Relaxed structures from a DFT study of these cases:
- atomic S on the Ni/Si-terminated NiSi(111) surface; axes b < a < c, 1.3 S atoms/nm²
- subsurface interstitial S under the Ni/Si-terminated NiSi(111) surface; axes b < a < c, 1.3 S atoms/nm²
- inward diffusion of S at the Ni/Si-terminated NiSi(111) surface; axes b < a < c, 1.3 S atoms/nm²
- outward diffusion of S at the Ni/Si-terminated NiSi(111) surface; axes b < a < c, 1.3 S atoms/nm²
- the transition state for diffusion of S into the Ni/Si-terminated NiSi(111) surface; axes b < a < c, 1.3 S atoms/nm²

They can include metastable forms, forms that only their symmetry keeps from distorting, and reference structures, such as a clean host or a free molecule. Many lattices were held, and may come from another functional. Learned potentials proposed many of the starting structures, and made any amorphous part.

A slab (36 Ni, 1 S and 40 Si atoms), relaxed in rev-vdW-DF2 with the first 26 atoms held:
77
Lattice="10.154 0 0 -0.47 7.5943 0 0 0 24.3" pbc="T T F"
Si 8.977 0.833 5.5
Si 3.665 4.63 5.5
Ni 1.128 0.699 5.714
Ni 5.97 4.496 5.714
Si 5.958 2.223 5.849
Si 0.646 6.02 5.849
Si 3.379 1.497 5.925
Si 8.221 5.294 5.925
Ni 8.209 3.022 6.06
Ni 2.897 6.819 6.06
Si 0.36 2.887 6.274
Si 5.202 6.684 6.274
Ni 7.278 0.711 7.01
Ni 1.966 4.508 7.01
Ni 4.285 3.147 7.279
Ni 9.127 6.944 7.279
Si 1.049 0.97 8.015
Si 5.891 4.768 8.015
Ni 3.354 0.836 8.229
Ni 8.196 4.633 8.229
Si 5.605 1.635 8.44
Si 8.184 2.361 8.365
Si 0.293 5.432 8.44
Si 2.872 6.158 8.365
Ni 0.281 3.159 8.575
Ni 5.123 6.956 8.575
Si 2.588 3.027 8.76
Si 7.429 6.838 8.787
Ni 4.199 4.668 9.549
Ni 9.515 0.856 9.579
Ni 6.469 3.289 9.835
Ni 1.171 7.05 9.755
Si 3.273 1.158 10.494
Si 8.037 4.95 10.514
Ni 5.567 1.023 10.806
Ni 0.235 4.8 10.776
Si 0.155 2.563 10.886
Si 2.501 5.579 10.932
Si 5.036 6.349 10.89
Si 7.815 1.792 10.999
Ni 2.428 3.312 11.02
Ni 7.29 7.118 11.12
Si 9.569 6.896 11.303
Si 4.722 3.194 11.357
Ni 1.449 0.89 11.725
Ni 6.322 4.857 12.058
Ni 8.58 3.536 12.272
Ni 3.353 7.292 12.262
Si 0.185 5.159 13.108
Si 5.367 1.273 13.168
Ni 2.484 4.997 13.226
Ni 7.692 1.193 13.308
S 0.833 1.83 13.456
Si 4.697 5.811 13.512
Si 7.313 6.493 13.454
Ni 4.583 3.488 13.639
Ni 9.609 7.341 13.648
Si 6.846 3.397 13.816
Si 1.804 7.098 13.895
Si 9.228 2.696 14.343
Si 2.418 3.066 14.331
Ni 8.638 4.886 14.597
Ni 3.778 1.245 14.774
Ni 5.639 7.398 14.924
Si 7.521 1.376 15.779
Ni 4.68 5.195 15.777
Si 2.357 5.303 15.76
Ni 0.698 3.77 15.873
Ni 9.918 1.341 16.023
Si 7.001 5.876 16.044
Si 9.455 6.611 15.982
Ni 6.692 3.611 16.066
Ni 1.464 7.448 16.093
Si 4.498 2.975 16.217
Si 3.791 7.24 16.392
Si 2.151 2.097 16.622
Si 8.824 3.324 16.855

A slab (36 Ni, 1 S and 40 Si atoms), relaxed in rev-vdW-DF2 with the first 26 atoms held:
77
Lattice="10.154 0 0 -0.47 7.5943 0 0 0 24.3" pbc="T T F"
Si 8.977 0.833 5.5
Si 3.665 4.63 5.5
Ni 1.128 0.699 5.714
Ni 5.97 4.496 5.714
Si 5.958 2.223 5.849
Si 0.646 6.02 5.849
Si 3.379 1.497 5.925
Si 8.221 5.294 5.925
Ni 8.209 3.022 6.06
Ni 2.897 6.819 6.06
Si 0.36 2.887 6.274
Si 5.202 6.684 6.274
Ni 7.278 0.711 7.01
Ni 1.966 4.508 7.01
Ni 4.285 3.147 7.279
Ni 9.127 6.944 7.279
Si 1.049 0.97 8.015
Si 5.891 4.768 8.015
Ni 3.354 0.836 8.229
Ni 8.196 4.633 8.229
Si 5.605 1.635 8.44
Si 8.184 2.361 8.365
Si 0.293 5.432 8.44
Si 2.872 6.158 8.365
Ni 0.281 3.159 8.575
Ni 5.123 6.956 8.575
Si 2.592 3.027 8.753
Si 7.431 6.838 8.796
Ni 4.202 4.674 9.547
Ni 9.512 0.865 9.587
Ni 1.167 7.056 9.749
Ni 6.473 3.293 9.829
Si 3.282 1.163 10.483
Si 8.045 4.927 10.539
Ni 5.574 1.024 10.807
Ni 0.236 4.814 10.784
Si 0.184 2.564 10.873
Si 2.497 5.583 10.921
Si 5.039 6.352 10.892
Si 7.816 1.803 11.022
Ni 2.44 3.317 11.009
Ni 7.294 7.116 11.132
Si 4.729 3.193 11.348
Si 9.573 6.916 11.295
Ni 1.518 0.842 11.784
Ni 6.314 4.851 12.059
Ni 8.608 3.525 12.327
Ni 3.343 7.289 12.252
Si 0.091 5.222 13.138
Si 5.316 1.279 13.168
S 0.65 2.069 13.215
Ni 2.417 5.043 13.215
Ni 7.623 1.167 13.33
Si 4.657 5.794 13.484
Si 7.28 6.475 13.477
Ni 4.519 3.482 13.632
Ni 9.535 7.45 13.617
Si 6.803 3.361 13.814
Si 1.706 7.161 13.82
Si 2.3 3.089 14.259
Si 9.115 2.528 14.5
Ni 8.561 4.796 14.632
Ni 3.652 1.264 14.715
Ni 5.544 7.378 14.92
Ni 4.547 5.183 15.739
Si 2.207 5.289 15.703
Si 7.367 1.335 15.874
Ni 0.553 3.734 15.884
Si 9.401 6.569 15.912
Si 6.892 5.838 16.013
Ni 1.353 7.457 16.014
Ni 6.567 3.583 16.073
Ni 9.79 1.28 16.221
Si 4.37 2.975 16.195
Si 3.655 7.22 16.323
Si 2.018 2.08 16.542
Si 8.684 3.302 16.938

A slab (36 Ni, 1 S and 40 Si atoms), relaxed in rev-vdW-DF2 with the first 26 atoms held:
77
Lattice="10.154 0 0 -0.47 7.5943 0 0 0 24.3" pbc="T T F"
Si 8.977 0.833 5.5
Si 3.665 4.63 5.5
Ni 1.128 0.699 5.714
Ni 5.97 4.496 5.714
Si 5.958 2.223 5.849
Si 0.646 6.02 5.849
Si 3.379 1.497 5.925
Si 8.221 5.294 5.925
Ni 8.209 3.022 6.06
Ni 2.897 6.819 6.06
Si 0.36 2.887 6.274
Si 5.202 6.684 6.274
Ni 7.278 0.711 7.01
Ni 1.966 4.508 7.01
Ni 4.285 3.147 7.279
Ni 9.127 6.944 7.279
Si 1.049 0.97 8.015
Si 5.891 4.768 8.015
Ni 3.354 0.836 8.229
Ni 8.196 4.633 8.229
Si 5.605 1.635 8.44
Si 8.184 2.361 8.365
Si 0.293 5.432 8.44
Si 2.872 6.158 8.365
Ni 0.281 3.159 8.575
Ni 5.123 6.956 8.575
Si 2.59 3.025 8.779
Si 7.426 6.819 8.782
Ni 9.5 0.842 9.548
Ni 4.193 4.647 9.565
Ni 6.485 3.298 9.797
Ni 1.186 7.085 9.821
Si 3.237 1.138 10.53
Si 8.08 4.914 10.532
Ni 5.557 1.009 10.744
Ni 0.253 4.794 10.738
Si 0.259 2.517 10.826
Si 7.806 1.778 10.942
Si 5.069 6.331 10.885
Si 2.517 5.576 10.963
Ni 2.477 3.305 11.114
Ni 7.323 7.095 11.118
Si 4.805 3.18 11.345
Si 9.633 6.976 11.319
Ni 6.378 4.827 12.047
Ni 1.55 1.037 12.087
Ni 8.74 3.455 12.256
Ni 3.396 7.26 12.273
Si 0.136 5.137 13.014
Si 5.51 1.274 13.067
Ni 7.809 1.154 13.275
Ni 2.451 4.921 13.306
S 9.983 1.847 13.446
Si 2.596 2.659 13.401
Si 4.702 5.787 13.51
Si 7.284 6.447 13.459
Ni 4.761 3.499 13.65
Ni 9.56 7.253 13.671
Si 7.061 3.366 13.794
Si 1.741 7.074 13.838
Ni 3.805 1.131 14.529
Ni 8.658 4.939 14.586
Si 0.74 3.597 14.937
Ni 5.632 7.426 14.876
Si 7.563 1.475 15.673
Ni 9.932 1.457 15.746
Ni 4.678 5.229 15.769
Si 2.417 5.301 15.767
Si 4.438 2.973 15.995
Ni 6.658 3.619 15.974
Ni 1.372 7.373 16.027
Si 2.2 1.977 16.113
Si 6.945 5.897 16.055
Si 9.195 6.81 16.139
Si 3.758 7.317 16.368
Ni 0.321 5.034 16.602
Si 8.859 3.401 16.662
